Relaxed structures from a DFT study of these cases, among others:
- the reaction ZrCl3* + F* + SiCl4(g) → ZrCl4* + SiFCl3(g) at a top Zr atom (originally bonded to 6 F) on β-ZrF4(100)
- the etch reaction ZrF4(s) + 4 HCl(g) → ZrCl4(g) + 4 HF(g) of bulk ZrF4 (C2/c)
- the reaction Zr* + 4 F* + 4 SiCl4(g) → Zr vacancy + ZrCl4(g) + 4 SiFCl3(g) at a top Zr atom (originally bonded to 6 F) on β-ZrF4(100)
- a top Zr atom (originally bonded to 6 F) carrying 3 Cl (the surface has 3 F fewer) on β-ZrF4(100)
- a top Zr atom (originally bonded to 6 F) carrying 4 Cl (the surface has 4 F fewer) on β-ZrF4(100)
- the reaction Zr* + 4 F* + 4 HCl(g) → Zr vacancy + ZrCl4(g) + 4 HF(g) at a top Zr atom (originally bonded to 6 F) on β-ZrF4(100)
- the reaction ZrCl3* + F* + HCl(g) → ZrCl4* + HF(g) at a top Zr atom (originally bonded to 6 F) on β-ZrF4(100)
- the reaction ZrCl4* → Zr vacancy + ZrCl4(g) at a top Zr atom (originally bonded to 6 F) on β-ZrF4(100)

They can include metastable forms and reference structures, such as a clean host or a free molecule. Learned potentials proposed many of the starting structures, and made any amorphous part.

A slab (Cl4F124Zr32), relaxed in r2SCAN+rVV10 with the first 54 atoms held:
160
Lattice="12.5928 0 0 3.1541 12.1914 0 0 0 32.5" pbc="T T F"
F 8.293 0.229 6.013
F 3.203 1.425 6
F 3.574 6.325 6.014
F 11.076 7.521 6
F 10.513 4.226 6.604
F 6.764 6.041 6.618
F 5.794 10.322 6.604
F 14.638 12.137 6.618
F 1.495 4.386 6.896
F 9.369 10.482 6.896
F 5.878 0.895 7.079
F 13.751 6.991 7.079
F 4.005 3.724 7.285
F 11.879 9.819 7.285
Zr 4.113 1.719 7.613
Zr 2.83 5.574 7.57
Zr 11.987 7.815 7.613
Zr 10.704 11.67 7.57
F 10.845 2.102 8.087
F 6.126 8.197 8.088
F 8.74 5.354 8.188
F 4.021 11.45 8.188
F 11.486 5.972 8.32
F 6.767 12.068 8.32
F 4.787 5.819 8.4
F 12.66 11.915 8.4
Zr 11.532 0.152 8.48
Zr 10.416 4.125 8.471
Zr 6.812 6.248 8.48
Zr 5.697 10.221 8.471
F 7.436 0.999 9.049
F 2.662 2.151 9
F 2.717 7.094 9.049
F 10.536 8.247 9.001
F 0.376 1.393 9.327
F 5.309 2.244 9.284
F 8.855 3.015 9.265
F 12.305 3.808 9.312
F 6.688 4.335 9.289
F 8.249 7.488 9.327
F 13.182 8.34 9.285
F 4.135 9.111 9.265
F 7.586 9.904 9.312
F 14.561 10.431 9.289
F 2.225 4.56 9.396
F 10.1 10.656 9.396
F 10.72 0.757 10.428
Zr 7.088 2.545 10.386
Zr 1.327 2.974 10.4
F 10.132 5.055 10.414
F 6.001 6.853 10.428
Zr 2.369 8.641 10.386
Zr 9.201 9.069 10.4
F 5.413 11.15 10.414
F 14.092 7.033 11.423
F 10.997 9.407 11.446
F 6.204 0.985 11.48
F 1.832 1.19 11.451
F 8.642 1.633 11.486
F 3.081 3.357 11.511
F 5.591 3.484 11.536
F 8.03 4.036 11.453
F 9.7 7.292 11.461
F 3.919 7.74 11.516
F 7.551 8.558 11.54
F 3.315 10.158 11.472
F 8.631 10.755 11.503
F 12.281 2.453 11.555
F 13.426 4.62 11.593
F 13.532 9.583 11.568
Zr 9.392 5.379 12.333
F 7.504 6.176 12.323
F 12.203 0.101 12.392
Zr 10.601 1.468 12.36
F 10.299 3.485 12.37
Zr 5.895 7.552 12.368
F 5.565 9.579 12.386
Zr 4.655 11.494 12.359
F 5.099 5.681 12.816
F 11.42 5.693 12.763
F 6.646 11.773 12.784
F 12.984 11.788 12.751
F 10.569 11.279 12.953
F 12.505 7.901 13.12
Zr 12.179 9.929 13.145
F 4.579 1.771 13.188
Zr 4.279 3.792 13.187
F 2.703 5.21 13.224
Zr 13.43 6.027 13.166
Zr 8.665 12.052 13.154
F 2.253 7.485 13.918
F 1.44 0.68 13.982
F 9.252 1.771 13.971
F 2.574 2.857 14.037
F 6.246 3.549 13.963
F 8.613 4.3 13.974
F 9.425 6.678 13.971
F 7.172 7.935 13.993
F 10.541 8.915 13.962
F 8.437 10.152 13.998
F 6.87 1.105 14.112
F 11.757 1.948 14.074
F 13.023 4.127 14.144
F 4.681 7.924 14.067
F 3.957 10.406 14.087
F 14.043 9.787 14.206
F 11.852 10.788 15.007
F 4.704 0.144 15.098
Zr 7.781 2.706 15.096
F 12.899 6.438 15.106
Zr 8.908 8.355 15.095
Zr 0.89 2.347 15.19
F 4.215 4.456 15.162
Zr 3.18 8.827 15.199
F 9.556 3.264 16.091
F 3.519 6.902 16.121
F 10.592 7.548 16.14
F 12.612 0.707 16.172
F 2.521 1.472 16.212
F 5.964 2.237 16.196
F 8.101 6.796 16.215
F 7.394 9.205 16.175
F 8.199 1.059 16.33
F 1.835 3.911 16.298
F 7.283 4.34 16.257
F 9.749 9.899 16.268
F 14.102 8.392 16.379
F 4.869 9.018 16.504
F 2.923 10.431 16.558
F 12.084 3.011 16.689
F 11.61 5.387 16.935
F 13.22 11.679 16.87
Zr 4.414 1.106 17.005
Zr 12.453 7.305 17.048
Zr 11.166 11.249 16.987
Zr 3.353 5.088 17.098
F 6.448 11.46 17.223
F 5.411 5.564 17.34
F 11.99 9.334 17.295
F 9.28 12.105 17.254
F 4.016 3.128 17.439
F 14.12 6.104 17.476
Zr 10.54 3.923 17.867
Zr 7.431 5.581 17.903
Zr 15.004 11.916 17.906
Zr 6.398 9.553 17.971
F 9.487 5.822 18.106
F 6.914 7.564 18.281
F 8.499 3.73 18.365
F 8.052 9.943 18.798
F 11.311 11.407 18.846
F 4.414 0.994 18.877
Cl 10.379 1.551 18.852
F 12.104 7.194 18.883
Cl 1.098 0.693 19.024
F 3.406 5.191 18.968
F 11.454 4.272 19.466
Cl 14.3 10.328 19.464
F 6.881 5.325 19.676
Cl 4.899 9.468 19.76

A slab (Cl4F124Zr32), relaxed in r2SCAN+rVV10 with the first 54 atoms held:
160
Lattice="12.5928 0 0 3.1541 12.1914 0 0 0 32.5" pbc="T T F"
F 8.293 0.229 6.013
F 3.203 1.425 6
F 3.574 6.325 6.014
F 11.076 7.521 6
F 10.513 4.226 6.604
F 6.764 6.041 6.618
F 5.794 10.322 6.604
F 14.638 12.137 6.618
F 1.495 4.386 6.896
F 9.369 10.482 6.896
F 5.878 0.895 7.079
F 13.751 6.991 7.079
F 4.005 3.724 7.285
F 11.879 9.819 7.285
Zr 4.113 1.719 7.613
Zr 2.83 5.574 7.57
Zr 11.987 7.815 7.613
Zr 10.704 11.67 7.57
F 10.845 2.102 8.087
F 6.126 8.197 8.088
F 8.74 5.354 8.188
F 4.021 11.45 8.188
F 11.486 5.972 8.32
F 6.767 12.068 8.32
F 4.787 5.819 8.4
F 12.66 11.915 8.4
Zr 11.532 0.152 8.48
Zr 10.416 4.125 8.471
Zr 6.812 6.248 8.48
Zr 5.697 10.221 8.471
F 7.436 0.999 9.049
F 2.662 2.151 9
F 2.717 7.094 9.049
F 10.536 8.247 9.001
F 0.376 1.393 9.327
F 5.309 2.244 9.284
F 8.855 3.015 9.265
F 12.305 3.808 9.312
F 6.688 4.335 9.289
F 8.249 7.488 9.327
F 13.182 8.34 9.285
F 4.135 9.111 9.265
F 7.586 9.904 9.312
F 14.561 10.431 9.289
F 2.225 4.56 9.396
F 10.1 10.656 9.396
F 10.72 0.757 10.428
Zr 7.088 2.545 10.386
Zr 1.327 2.974 10.4
F 10.132 5.055 10.414
F 6.001 6.853 10.428
Zr 2.369 8.641 10.386
Zr 9.201 9.069 10.4
F 5.413 11.15 10.414
F 6.231 0.95 11.448
F 1.822 1.183 11.424
F 8.03 4.055 11.45
F 14.067 7.049 11.425
F 9.701 7.286 11.449
F 3.304 10.173 11.444
F 8.646 1.651 11.492
F 3.074 3.33 11.532
F 13.396 4.644 11.535
F 3.906 7.74 11.505
F 10.972 9.432 11.507
F 8.666 10.743 11.531
F 12.275 2.458 11.554
F 5.625 3.483 11.562
F 7.56 8.555 11.559
F 13.513 9.561 11.587
Zr 9.381 5.379 12.34
Zr 4.657 11.489 12.339
F 12.202 0.103 12.413
Zr 10.604 1.465 12.368
F 10.288 3.488 12.397
F 7.492 6.188 12.357
Zr 5.877 7.56 12.367
F 5.559 9.574 12.357
F 12.95 11.779 12.734
F 5.09 5.688 12.761
F 11.404 5.694 12.752
F 6.657 11.76 12.763
F 4.599 1.779 13.103
F 2.692 5.171 13.138
Zr 13.42 6.002 13.144
F 10.556 11.259 13.13
Zr 8.669 12.076 13.149
Zr 4.31 3.815 13.195
F 12.511 7.902 13.201
Zr 12.18 9.922 13.199
F 1.528 0.742 13.916
F 2.234 7.392 13.936
F 6.888 1.211 14.019
F 9.285 1.752 13.987
F 13.117 4.017 14.007
F 8.584 4.295 14.01
F 9.391 6.713 13.955
F 4.603 7.91 14.032
F 7.094 7.959 14.041
F 10.536 8.917 14.043
F 8.371 10.146 14.035
F 3.932 10.417 14.008
F 11.783 1.95 14.068
F 6.199 3.605 14.104
F 14.127 9.83 14.126
F 2.746 2.851 14.178
F 4.753 0.212 15.058
Zr 0.952 2.336 15.147
Zr 7.827 2.679 15.148
F 4.178 4.709 15.108
F 12.762 6.213 15.065
Zr 8.843 8.369 15.101
F 12.005 10.709 15.133
Zr 3.098 8.846 15.169
F 13.778 8.271 16.024
Cl 12.518 0.122 16.133
F 9.622 3.189 16.091
F 6.042 2.164 16.224
F 1.819 3.97 16.245
F 8.037 6.73 16.158
F 3.481 7.097 16.249
F 10.441 7.499 16.204
F 4.863 9.386 16.165
F 8.243 0.919 16.279
F 2.472 1.488 16.323
F 9.714 9.924 16.254
F 7.415 9.112 16.392
F 7.367 4.184 16.516
F 12.205 2.873 16.66
Zr 4.421 1.115 17.008
Zr 3.32 5.156 17.039
F 11.482 5.279 16.994
Zr 12.33 7.182 17.004
F 2.649 9.764 17.085
Zr 11.123 11.178 17.085
F 6.607 11.452 17.082
F 5.38 5.719 17.221
F 4.065 3.204 17.263
F 9.26 12.101 17.338
F 14.085 6.12 17.444
F 11.91 9.243 17.35
F 13.144 11.603 17.443
Zr 7.308 5.708 17.885
Zr 10.66 3.59 17.958
Zr 6.128 9.57 17.96
F 9.265 5.27 18.14
F 7.088 7.618 18.432
Zr 14.943 11.317 18.39
F 9.048 2.746 18.561
F 4.702 8.497 18.654
F 4.288 1.116 18.876
F 3.436 5.155 18.908
F 12.074 7.135 18.861
F 11.061 11.188 18.959
Cl 4.666 11.405 19.22
Cl 11.579 1.399 19.282
F 7.386 10.052 19.283
F 11.46 4.305 19.505
F 6.846 4.882 19.503
Cl 14.033 9.989 20.053

A slab (Cl4F124Zr32), relaxed in r2SCAN+rVV10 with the first 54 atoms held:
160
Lattice="12.5928 0 0 3.1541 12.1914 0 0 0 32.5" pbc="T T F"
F 8.293 0.229 6.013
F 3.203 1.425 6
F 3.574 6.325 6.014
F 11.076 7.521 6
F 10.513 4.226 6.604
F 6.764 6.041 6.618
F 5.794 10.322 6.604
F 14.638 12.137 6.618
F 1.495 4.386 6.896
F 9.369 10.482 6.896
F 5.878 0.895 7.079
F 13.751 6.991 7.079
F 4.005 3.724 7.285
F 11.879 9.819 7.285
Zr 4.113 1.719 7.613
Zr 2.83 5.574 7.57
Zr 11.987 7.815 7.613
Zr 10.704 11.67 7.57
F 10.845 2.102 8.087
F 6.126 8.197 8.088
F 8.74 5.354 8.188
F 4.021 11.45 8.188
F 11.486 5.972 8.32
F 6.767 12.068 8.32
F 4.787 5.819 8.4
F 12.66 11.915 8.4
Zr 11.532 0.152 8.48
Zr 10.416 4.125 8.471
Zr 6.812 6.248 8.48
Zr 5.697 10.221 8.471
F 7.436 0.999 9.049
F 2.662 2.151 9
F 2.717 7.094 9.049
F 10.536 8.247 9.001
F 0.376 1.393 9.327
F 5.309 2.244 9.284
F 8.855 3.015 9.265
F 12.305 3.808 9.312
F 6.688 4.335 9.289
F 8.249 7.488 9.327
F 13.182 8.34 9.285
F 4.135 9.111 9.265
F 7.586 9.904 9.312
F 14.561 10.431 9.289
F 2.225 4.56 9.396
F 10.1 10.656 9.396
F 10.72 0.757 10.428
Zr 7.088 2.545 10.386
Zr 1.327 2.974 10.4
F 10.132 5.055 10.414
F 6.001 6.853 10.428
Zr 2.369 8.641 10.386
Zr 9.201 9.069 10.4
F 5.413 11.15 10.414
F 6.221 0.95 11.435
F 14.062 7.074 11.444
F 1.82 1.189 11.471
F 8.647 1.641 11.484
F 3.078 3.33 11.515
F 5.621 3.495 11.549
F 8.038 4.036 11.461
F 13.407 4.677 11.493
F 9.716 7.291 11.452
F 3.915 7.729 11.499
F 10.983 9.451 11.468
F 3.312 10.144 11.469
F 8.649 10.744 11.527
F 12.28 2.464 11.569
F 7.567 8.554 11.571
F 13.501 9.562 11.569
Zr 9.391 5.373 12.34
F 7.51 6.184 12.325
Zr 4.649 11.486 12.348
F 12.201 0.087 12.356
Zr 10.602 1.457 12.366
F 10.302 3.482 12.413
Zr 5.887 7.56 12.369
F 5.571 9.581 12.372
F 12.952 11.778 12.746
F 5.119 5.691 12.781
F 11.416 5.687 12.77
F 6.631 11.785 12.791
F 4.599 1.781 13.094
F 2.72 5.196 13.107
F 10.551 11.272 13.123
Zr 8.656 12.064 13.141
Zr 4.306 3.82 13.173
Zr 13.431 6.011 13.153
F 12.487 7.896 13.244
Zr 12.173 9.916 13.181
F 13.186 3.994 13.859
F 10.449 8.939 13.902
F 1.427 0.684 14.022
F 6.871 1.219 13.97
F 9.27 1.752 13.97
F 8.581 4.283 14.011
F 9.4 6.681 13.958
F 2.223 7.398 13.954
F 4.613 7.928 14.017
F 8.323 10.143 14.035
F 3.949 10.451 14.049
F 11.786 1.821 14.093
F 2.736 2.831 14.132
F 6.189 3.613 14.078
F 7.114 7.89 14.065
F 14.12 9.805 14.07
F 4.777 0.202 15.056
Zr 0.953 2.395 15.108
Zr 7.779 2.663 15.108
F 4.166 4.676 15.107
F 12.856 6.194 15.123
Zr 8.879 8.358 15.084
F 11.982 10.62 15.134
Zr 3.112 8.87 15.161
F 12.025 3.513 15.978
F 10.629 7.616 16.032
F 9.512 3.09 16.124
F 8.202 0.868 16.223
F 2.478 1.439 16.244
F 6.022 2.149 16.208
F 3.473 7.07 16.236
F 13.894 8.361 16.158
F 9.693 9.935 16.24
F 1.852 3.93 16.267
F 8.264 6.698 16.258
F 4.851 9.273 16.255
F 7.415 9.035 16.379
F 7.327 4.195 16.463
F 2.706 10.396 16.54
Zr 4.393 1.087 17.003
Zr 3.35 5.155 17.049
F 11.295 5.508 17.133
Zr 12.395 7.245 17.073
Zr 11.106 11.181 17.091
F 6.625 11.401 17.066
Cl 12.293 1.181 17.166
F 5.43 5.747 17.197
F 4.066 3.19 17.279
F 11.883 9.261 17.414
F 13.138 11.554 17.434
F 9.244 12.105 17.369
F 14.082 6.076 17.477
Zr 10.846 3.542 17.725
Zr 7.347 5.66 17.892
Zr 6.186 9.503 17.981
F 9.204 4.876 18.259
F 7.253 7.568 18.467
Zr 14.831 11.11 18.512
F 9.73 2.302 18.643
F 4.865 8.336 18.714
F 4.208 1.084 18.866
F 3.51 5.198 18.912
F 12.022 7.153 18.915
F 12.217 3.733 19.009
F 11.06 11.217 18.966
Cl 4.62 11.276 19.146
Cl 14.459 8.925 19.232
F 7.436 10.048 19.286
F 6.771 4.844 19.479
Cl 10.997 0.108 20.376

A slab (Cl4F124Zr32), relaxed in r2SCAN+rVV10 with the first 54 atoms held:
160
Lattice="12.5928 0 0 3.1541 12.1914 0 0 0 32.5" pbc="T T F"
F 8.293 0.229 6.013
F 3.203 1.425 6
F 3.574 6.325 6.014
F 11.076 7.521 6
F 10.513 4.226 6.604
F 6.764 6.041 6.618
F 5.794 10.322 6.604
F 14.638 12.137 6.618
F 1.495 4.386 6.896
F 9.369 10.482 6.896
F 5.878 0.895 7.079
F 13.751 6.991 7.079
F 4.005 3.724 7.285
F 11.879 9.819 7.285
Zr 4.113 1.719 7.613
Zr 2.83 5.574 7.57
Zr 11.987 7.815 7.613
Zr 10.704 11.67 7.57
F 10.845 2.102 8.087
F 6.126 8.197 8.088
F 8.74 5.354 8.188
F 4.021 11.45 8.188
F 11.486 5.972 8.32
F 6.767 12.068 8.32
F 4.787 5.819 8.4
F 12.66 11.915 8.4
Zr 11.532 0.152 8.48
Zr 10.416 4.125 8.471
Zr 6.812 6.248 8.48
Zr 5.697 10.221 8.471
F 7.436 0.999 9.049
F 2.662 2.151 9
F 2.717 7.094 9.049
F 10.536 8.247 9.001
F 0.376 1.393 9.327
F 5.309 2.244 9.284
F 8.855 3.015 9.265
F 12.305 3.808 9.312
F 6.688 4.335 9.289
F 8.249 7.488 9.327
F 13.182 8.34 9.285
F 4.135 9.111 9.265
F 7.586 9.904 9.312
F 14.561 10.431 9.289
F 2.225 4.56 9.396
F 10.1 10.656 9.396
F 10.72 0.757 10.428
Zr 7.088 2.545 10.386
Zr 1.327 2.974 10.4
F 10.132 5.055 10.414
F 6.001 6.853 10.428
Zr 2.369 8.641 10.386
Zr 9.201 9.069 10.4
F 5.413 11.15 10.414
F 3.12 3.356 11.442
F 8.031 4.055 11.435
F 14.074 7.03 11.404
F 6.182 0.971 11.461
F 1.836 1.188 11.485
F 8.637 1.644 11.49
F 9.715 7.297 11.453
F 3.914 7.732 11.497
F 10.968 9.458 11.477
F 13.506 9.588 11.535
F 3.315 10.15 11.479
F 8.647 10.763 11.514
F 12.292 2.44 11.575
F 5.615 3.454 11.564
F 13.409 4.604 11.586
F 7.569 8.553 11.562
Zr 9.387 5.387 12.322
F 7.499 6.188 12.338
F 12.204 0.085 12.394
Zr 10.61 1.466 12.367
F 10.31 3.484 12.367
Zr 5.887 7.549 12.369
F 5.575 9.573 12.361
Zr 4.658 11.482 12.369
F 12.951 11.793 12.722
F 5.093 5.666 12.778
F 11.395 5.697 12.751
F 6.64 11.769 12.86
F 12.491 7.903 13.087
F 10.562 11.271 13.119
F 4.545 1.77 13.248
Zr 4.258 3.796 13.164
F 2.697 5.22 13.151
Zr 13.405 6.018 13.153
Zr 12.196 9.924 13.157
Zr 8.679 12.067 13.155
F 2.441 2.893 13.834
F 8.6 4.303 13.939
F 2.204 7.429 13.888
F 6.902 1.254 13.95
F 9.302 1.785 13.969
F 6.188 3.617 14.026
F 9.381 6.704 13.97
F 4.617 7.88 14.003
F 10.557 8.914 13.988
F 14.125 9.792 14.05
F 8.384 10.104 13.954
F 1.403 0.626 14.072
F 11.802 1.857 14.127
F 7.111 7.942 14.054
F 3.992 10.384 14.07
F 12.994 4.135 14.159
F 5.009 0.095 15.146
Zr 7.791 2.728 15.07
F 4.095 4.428 15.141
F 12.794 6.413 15.065
Zr 8.894 8.396 15.078
Zr 3.109 8.807 15.137
F 12.037 10.696 15.084
Zr 0.945 2.366 15.162
F 2.951 1.62 15.836
F 9.514 3.251 16.064
F 3.456 6.91 16.13
F 10.51 7.551 16.146
F 8.265 0.933 16.205
F 7.314 4.423 16.201
F 13.937 8.361 16.175
F 9.767 10.011 16.184
F 6.112 2.254 16.273
F 8.038 6.897 16.267
F 4.87 8.964 16.326
F 7.475 9.296 16.317
F 1.839 3.837 16.357
F 12.002 2.997 16.501
F 2.831 10.334 16.478
F 11.537 5.344 16.885
Zr 4.526 1.14 17.019
Zr 12.388 7.251 17.05
Zr 11.22 11.221 17.032
Zr 3.34 5.09 17.108
F 6.57 11.496 17.089
Cl 0.788 0.723 17.207
F 13.301 11.411 17.238
F 5.387 5.55 17.297
F 11.859 9.25 17.339
F 14.071 6.071 17.436
F 9.354 12.143 17.44
F 4.102 3.171 17.484
Zr 6.179 9.641 17.846
Zr 10.51 3.846 17.854
Zr 7.415 5.637 17.87
F 9.445 5.82 18.097
F 6.617 7.664 18.234
F 8.432 3.745 18.327
Zr 15.008 11.268 18.406
F 4.421 10.312 18.555
Cl 10.407 1.523 18.742
F 4.21 1.007 18.866
F 11.943 7.063 18.859
F 11.304 11.29 18.911
F 3.39 5.268 18.972
Cl 14.301 9.111 19.128
F 7.251 10.033 19.339
F 11.485 4.274 19.397
F 6.899 5.459 19.663
Cl 15.56 11.931 20.577

A slab (Cl4F124Zr32), relaxed in r2SCAN+rVV10 with the first 54 atoms held:
160
Lattice="12.5928 0 0 3.1541 12.1914 0 0 0 32.5" pbc="T T F"
F 8.293 0.229 6.013
F 3.203 1.425 6
F 3.574 6.325 6.014
F 11.076 7.521 6
F 10.513 4.226 6.604
F 6.764 6.041 6.618
F 5.794 10.322 6.604
F 14.638 12.137 6.618
F 1.495 4.386 6.896
F 9.369 10.482 6.896
F 5.878 0.895 7.079
F 13.751 6.991 7.079
F 4.005 3.724 7.285
F 11.879 9.819 7.285
Zr 4.113 1.719 7.613
Zr 2.83 5.574 7.57
Zr 11.987 7.815 7.613
Zr 10.704 11.67 7.57
F 10.845 2.102 8.087
F 6.126 8.197 8.088
F 8.74 5.354 8.188
F 4.021 11.45 8.188
F 11.486 5.972 8.32
F 6.767 12.068 8.32
F 4.787 5.819 8.4
F 12.66 11.915 8.4
Zr 11.532 0.152 8.48
Zr 10.416 4.125 8.471
Zr 6.812 6.248 8.48
Zr 5.697 10.221 8.471
F 7.436 0.999 9.049
F 2.662 2.151 9
F 2.717 7.094 9.049
F 10.536 8.247 9.001
F 0.376 1.393 9.327
F 5.309 2.244 9.284
F 8.855 3.015 9.265
F 12.305 3.808 9.312
F 6.688 4.335 9.289
F 8.249 7.488 9.327
F 13.182 8.34 9.285
F 4.135 9.111 9.265
F 7.586 9.904 9.312
F 14.561 10.431 9.289
F 2.225 4.56 9.396
F 10.1 10.656 9.396
F 10.72 0.757 10.428
Zr 7.088 2.545 10.386
Zr 1.327 2.974 10.4
F 10.132 5.055 10.414
F 6.001 6.853 10.428
Zr 2.369 8.641 10.386
Zr 9.201 9.069 10.4
F 5.413 11.15 10.414
F 10.997 9.439 11.447
F 6.212 0.97 11.462
F 1.827 1.193 11.459
F 8.644 1.639 11.489
F 3.099 3.342 11.483
F 5.62 3.485 11.549
F 8.031 4.043 11.468
F 14.086 7.058 11.464
F 9.706 7.294 11.451
F 3.918 7.738 11.498
F 7.553 8.556 11.546
F 13.512 9.586 11.548
F 3.311 10.15 11.473
F 8.673 10.744 11.534
F 12.277 2.456 11.557
F 13.407 4.631 11.564
Zr 9.388 5.383 12.335
Zr 4.662 11.485 12.349
F 12.213 0.099 12.38
Zr 10.603 1.469 12.368
F 10.299 3.491 12.382
F 7.498 6.185 12.354
Zr 5.885 7.557 12.364
F 5.568 9.582 12.382
F 5.092 5.687 12.776
F 11.406 5.698 12.75
F 6.663 11.792 12.76
F 12.981 11.789 12.766
F 2.693 5.185 13.138
Zr 12.182 9.918 13.138
F 10.577 11.294 13.072
F 4.606 1.792 13.167
Zr 4.289 3.807 13.169
Zr 13.408 5.991 13.185
F 12.509 7.9 13.179
Zr 8.679 12.082 13.167
F 10.493 8.93 13.901
F 1.475 0.634 13.994
F 9.273 1.804 13.983
F 2.607 2.822 14.001
F 6.244 3.639 14.045
F 8.656 4.327 14.038
F 9.409 6.711 13.951
F 2.196 7.354 14.036
F 4.595 7.904 14.014
F 7.11 7.981 14.017
F 8.371 10.175 14.013
F 6.875 1.214 14.063
F 11.787 1.899 14.075
F 13.06 4.071 14.088
F 14.131 9.76 14.088
F 3.959 10.421 14.075
F 4.755 0.198 15.102
Zr 7.811 2.753 15.143
F 4.148 4.535 15.101
F 12.723 6.323 15.118
Zr 8.886 8.386 15.066
F 11.994 10.652 15.055
Zr 0.951 2.286 15.155
Zr 3.127 8.843 15.166
F 8.036 6.812 16.135
F 10.534 7.628 16.127
F 2.569 1.464 16.204
F 6.016 2.27 16.235
F 9.599 3.119 16.212
F 1.883 3.885 16.24
F 3.503 7.045 16.248
F 9.778 9.986 16.174
F 12.626 0.703 16.251
F 8.198 0.986 16.252
F 13.958 8.389 16.269
F 4.896 9.183 16.282
F 7.476 9.233 16.305
F 12.175 3.091 16.543
F 7.45 4.283 16.484
F 2.816 10.369 16.61
Zr 4.462 1.155 17.031
Zr 12.379 7.291 17.042
Zr 11.194 11.24 16.999
F 13.265 11.682 16.982
Zr 3.35 5.126 17.058
F 5.379 5.535 17.135
F 11.247 5.496 17.076
F 6.499 11.516 17.196
F 9.281 12.116 17.286
F 4.026 3.168 17.427
F 14.033 6.054 17.37
F 11.943 9.319 17.388
Zr 10.787 3.693 17.908
Zr 6.257 9.619 17.892
Zr 7.345 5.818 17.955
Zr 15.055 11.821 18.049
F 6.189 7.621 18.209
F 9.046 4.526 18.442
F 8.643 7.047 18.644
F 4.394 1.041 18.9
Cl 10.167 1.541 18.914
F 3.407 5.303 18.921
F 12.193 7.186 18.901
F 11.194 11.409 18.862
Cl 0.84 1.182 19.026
F 7.66 9.863 19.113
Cl 4.339 10.15 19.245
F 11.927 4.132 19.332
F 6.623 5.037 19.509
Cl 13.937 10.62 19.726
